Relaxed surfaces of Ac2PoO2 (I4/mmm)

Miller indices refer to the conventional cell with roughly a = 4.3 Å, c = 13.9 Å. A slab's termination, or an adsorbate's site, needn't be the most stable one. Unless it was free, the lattice is the bulk crystal's, which may come from another functional.

A (103) slab (10 Ac, 10 O and 5 Po atoms), relaxed in r2SCAN:
25
Lattice="4.2968 0 0 -2.1484 9.4463 0 0 0 29.9358" pbc="T T F"
O 2.15 2.453 8.051
Ac 2.149 0.099 8.723
Ac 0.001 3.367 8.745
Po 2.149 6.576 8.682
O 0.001 1.037 9.496
O 0.001 9.074 11.084
Ac 0 6.661 11.728
Po 2.149 3.581 11.792
Ac 0.001 0.509 11.946
O 2.148 7.586 12.622
O 0 6.101 14.178
Ac 0 3.741 14.915
Po 2.148 0.651 14.968
Ac 2.149 7.007 15.021
O 2.148 4.647 15.757
O 0 3.162 17.314
Ac -0.001 0.793 17.99
Po 0 7.168 18.143
Ac 2.148 4.088 18.207
O 2.148 1.674 18.852
O -0.001 0.265 20.44
Ac 2.148 1.203 21.213
Ac 2.147 7.382 21.191
Po -0.001 4.173 21.254
O -0.001 8.296 21.885

A (215) slab (14 Ac, 14 O and 7 Po atoms), relaxed in r2SCAN:
35
Lattice="9.6079 0 0 -4.804 8.4125 0 0 0 26.2084" pbc="T T F"
O 2.844 6.173 8.116
Ac 4.545 4.642 8.205
Po 2.045 2.186 8.378
O 5.541 6.556 8.885
Ac 3.903 8.281 8.909
Ac 0.979 5.682 9.555
Po 7.558 3.241 9.728
O -0.788 7.175 9.741
O 1.978 7.796 10.368
Ac 4.777 0.896 10.472
Ac -2.812 6.747 10.931
O 4.814 8.344 11.127
Po 3.819 4.429 11.576
O 2.88 0.462 11.95
Ac 0.992 2.037 11.965
Ac 2.908 7.861 12.657
O 5.763 0.984 12.751
Po 0 5.487 13.104
O 8.649 1.577 13.458
Ac 6.7 3.112 13.551
Ac 3.812 0.523 14.243
O 1.924 2.099 14.259
Po 5.789 6.544 14.632
O 4.794 2.629 15.082
Ac 2.812 4.226 15.278
Ac 0.027 1.665 15.736
O 7.63 3.177 15.841
O 0.788 3.798 16.467
Po 2.05 7.732 16.481
Ac -0.979 5.291 16.653
Ac 5.705 2.692 17.3
O 4.067 4.418 17.323
Po 2.759 0.375 17.83
Ac 5.063 6.331 18.004
O 6.764 4.8 18.093

A (001) slab (8 Ac, 8 O and 4 Po atoms), relaxed in r2SCAN:
20
Lattice="6.0766 0 0 0 6.0766 0 0 0 29.6119" pbc="T T F"
Po 0 0 8.204
Ac 3.038 0 10.12
Ac 0 3.038 10.12
O 1.558 1.558 11.359
O 4.519 1.558 11.359
O 1.558 4.519 11.359
O 4.519 4.519 11.359
Ac 0 0 12.521
Ac 3.038 3.038 12.675
Po 3.038 0 14.806
Po 0 3.038 14.806
Ac 0 0 16.937
Ac 3.038 3.038 17.091
O 1.481 1.481 18.253
O 4.596 1.481 18.253
O 1.481 4.596 18.253
O 4.596 4.596 18.253
Ac 3.038 0 19.492
Ac 0 3.038 19.492
Po 3.038 3.038 21.408

A (102) slab (12 Ac, 12 O and 6 Po atoms), relaxed in r2SCAN:
30
Lattice="4.2968 0 0 0 16.2671 0 0 0 26.2367" pbc="T T F"
Ac 0 7.349 8.046
Po 2.148 4.589 8.533
O 2.148 8.297 8.475
O 2.148 0.577 8.733
Ac 0 1.607 9.255
Ac 2.148 14.687 9.851
Po 0 11.771 10.305
O 0 7.598 10.356
O 0 15.75 10.433
Ac 2.148 8.733 10.881
Ac 0 5.409 11.596
Po 2.148 2.436 12.23
O 2.148 6.542 12.184
O 2.148 14.685 12.246
Ac 0 15.746 12.954
Ac 2.148 12.437 13.283
Po 0 9.481 14.006
O 0 13.498 13.991
O 0 5.374 14.053
Ac 2.148 6.507 14.641
Ac 0 3.183 15.356
O 2.148 12.433 15.803
Po 2.148 0.145 15.931
O 2.148 4.318 15.88
Ac 0 13.496 16.386
Ac 2.148 10.309 16.982
O 0 11.339 17.504
Po 0 7.327 17.703
O 0 3.619 17.762
Ac 2.148 4.567 18.191

A (101) slab (8 Ac, 8 O and 4 Po atoms), relaxed in r2SCAN:
20
Lattice="4.2968 0 0 -2.1484 7.2324 0 0 0 30.9" pbc="T T F"
Ac 2.148 1.166 8.14
O 0 2.178 8.33
Po 2.148 5.833 9.246
O 2.148 1.921 10.331
Ac 0 3.15 10.588
Ac 2.148 0.117 12.052
O 0 1.351 12.365
Po 2.148 4.645 13.378
O 2.148 0.732 14.434
Ac 0 1.937 14.764
Ac 0 6.146 16.135
O 0 0.118 16.466
Po 2.148 3.438 17.522
O 0 6.732 18.535
Ac 0 0.734 18.848
Ac 0 4.933 20.312
O 2.148 6.162 20.569
Po 2.148 2.25 21.654
O 0 5.905 22.57
Ac 2.148 6.917 22.76

A (102) slab (24 Ac, 24 O and 12 Po atoms), relaxed in r2SCAN:
60
Lattice="8.5936 0 0 0 16.2671 0 0 0 26.7449" pbc="T T F"
Po 2.148 6.666 7.972
O 2.148 2.628 8.118
O 6.445 2.811 8.149
Ac 0.085 3.722 8.649
Ac 4.212 3.722 8.649
Ac 2.148 0.518 9.309
Ac 6.445 0.637 9.31
O 4.305 10.091 9.814
O 8.586 10.091 9.814
Po 4.322 14.052 9.777
Po 8.568 14.052 9.777
O 0.015 1.658 9.887
O 4.282 1.658 9.887
Ac 2.148 11.067 10.232
Ac 6.445 11.061 10.338
Ac 0.064 7.884 10.73
Ac 4.233 7.884 10.73
Po 6.445 4.838 11.32
O 6.445 8.842 11.388
Po 2.148 4.591 11.545
O 2.148 8.928 11.455
O 2.148 0.603 11.721
O 6.445 0.665 11.733
Ac 0.027 1.651 12.397
Ac 4.27 1.651 12.397
Ac 2.148 14.63 12.81
Ac 6.445 14.699 12.859
O 0.022 7.71 13.22
O 4.274 7.71 13.22
Po 4.309 11.727 13.372
Po 8.581 11.727 13.372
O 0.022 15.744 13.525
O 4.274 15.744 13.525
Ac 2.148 8.825 13.935
Ac 6.445 8.756 13.886
Ac 0.027 5.537 14.348
Ac 4.27 5.537 14.348
O 6.445 6.522 15.012
O 2.148 6.584 15.024
Po 2.148 2.596 15.199
O 2.148 14.526 15.29
Po 6.445 2.35 15.424
O 6.445 14.613 15.356
Ac 0.064 15.57 16.015
Ac 4.233 15.57 16.015
Ac 6.445 12.393 16.407
Ac 2.148 12.387 16.513
O 0.015 5.529 16.857
O 4.282 5.529 16.857
O 4.305 13.364 16.931
O 8.586 13.364 16.931
Po 4.322 9.403 16.968
Po 8.568 9.403 16.968
Ac 6.445 6.551 17.435
Ac 2.148 6.669 17.436
Ac 0.085 3.466 18.096
Ac 4.212 3.466 18.096
O 6.445 4.377 18.596
O 2.148 4.559 18.627
Po 2.148 0.521 18.773

A (102) slab (36 Ac, 36 O and 18 Po atoms), relaxed in r2SCAN:
90
Lattice="8.5936 0 0 0 16.2671 0 0 0 32.2173" pbc="T T F"
O 2.15 2.67 8.067
O 6.448 2.837 8.064
Po 2.153 6.692 8.052
Ac 0.077 3.755 8.589
Ac 4.224 3.754 8.59
Ac 2.149 0.538 9.225
Ac 6.449 0.645 9.206
Po 4.316 14.031 9.743
Po 8.576 14.043 9.7
O 0.013 1.678 9.792
O 4.288 1.675 9.791
O 4.306 10.03 9.898
O 8.582 10.025 9.885
Ac 2.144 11.006 10.304
Ac 6.447 11.006 10.392
Ac 0.061 7.827 10.832
Ac 4.236 7.83 10.841
Po 6.448 4.869 11.239
O 6.446 8.806 11.496
O 2.149 0.645 11.628
O 6.448 0.691 11.614
O 2.146 8.877 11.563
Po 2.154 4.604 11.652
Ac 0.016 1.705 12.29
Ac 4.285 1.702 12.291
Ac 2.149 14.687 12.729
Ac 6.447 14.716 12.721
O 0.018 7.666 13.343
Po 0.001 11.74 13.319
O 4.279 7.668 13.355
Po 4.302 11.708 13.385
O 0.004 15.791 13.406
O 4.296 15.789 13.411
Ac 2.145 8.741 14.032
Ac 6.45 8.708 13.975
Ac 0.015 5.487 14.521
Ac 4.282 5.492 14.542
Po 6.443 2.532 15.143
O 2.146 6.533 15.207
O 6.448 6.523 15.173
O 2.148 14.653 15.215
O 6.447 14.665 15.21
Po 2.157 2.436 15.285
Ac 0.004 15.716 15.866
Ac 4.295 15.712 15.874
Ac 6.447 12.471 16.343
Ac 2.145 12.467 16.351
Po 8.585 9.48 16.932
O 0.003 5.383 17.01
O 4.294 5.393 17.044
O 0 13.53 17.003
O 4.295 13.518 17.007
Po 4.299 9.384 17.075
Ac 2.134 6.429 17.696
Ac 6.46 6.424 17.675
Ac 0.004 3.175 18.185
Ac 4.292 3.208 18.243
Po 6.44 0.208 18.833
O 2.145 12.392 18.811
O 6.446 12.395 18.807
Po 2.147 0.176 18.899
O 2.13 4.25 18.874
O 6.463 4.248 18.862
Ac 4.295 13.467 19.496
Ac 8.593 13.496 19.488
Ac 2.133 10.211 19.927
Ac 6.457 10.214 19.927
Po 8.588 7.312 20.565
O 4.294 11.225 20.604
O 8.593 11.271 20.589
O 0.002 3.039 20.655
O 4.296 3.11 20.722
Po 4.294 7.047 20.978
Ac 2.088 4.089 21.385
Ac 6.506 4.086 21.377
Ac 4.295 0.91 21.826
Ac 0.004 0.91 21.913
O 2.16 1.891 22.332
O 6.436 1.886 22.319
O 2.136 10.238 22.425
O 6.454 10.241 22.426
Po 2.166 14.14 22.517
Po 6.426 14.152 22.474
Ac 4.294 11.271 23.011
Ac -0.001 11.378 22.992
Ac 2.071 8.161 23.628
Ac 6.518 8.162 23.627
Po 8.589 5.224 24.165
O 4.294 9.079 24.153
O 8.592 9.246 24.15

A (112) slab (12 Ac, 12 O and 6 Po atoms), relaxed in r2SCAN:
30
Lattice="6.0766 0 0 0 7.5448 0 0 0 31.4831" pbc="T T F"
Ac 0 4.329 8.266
Po 3.038 6.359 8.617
O 1.38 2.697 8.941
O 4.697 2.697 8.941
Ac 0 0.861 9.69
Ac 3.038 3.078 10.623
O 1.509 1.308 11.576
O 4.567 1.308 11.576
Po 0 5.14 11.585
Ac 3.038 7.121 12.434
Ac 0 1.843 13.462
O 1.52 0.094 14.347
O 4.557 0.094 14.347
Po 3.038 3.881 14.34
Ac 0 5.897 15.257
Ac 3.038 0.628 16.226
Po 0 2.644 17.143
O 1.519 6.431 17.136
O 4.558 6.431 17.136
Ac 3.038 4.682 18.021
Ac 0 6.949 19.049
Po 3.038 1.385 19.898
O 1.529 5.217 19.907
O 4.548 5.217 19.907
Ac 0 3.447 20.86
Ac 3.038 5.664 21.793
O 1.658 3.827 22.542
O 4.418 3.827 22.542
Po 0 0.166 22.866
Ac 3.038 2.196 23.217
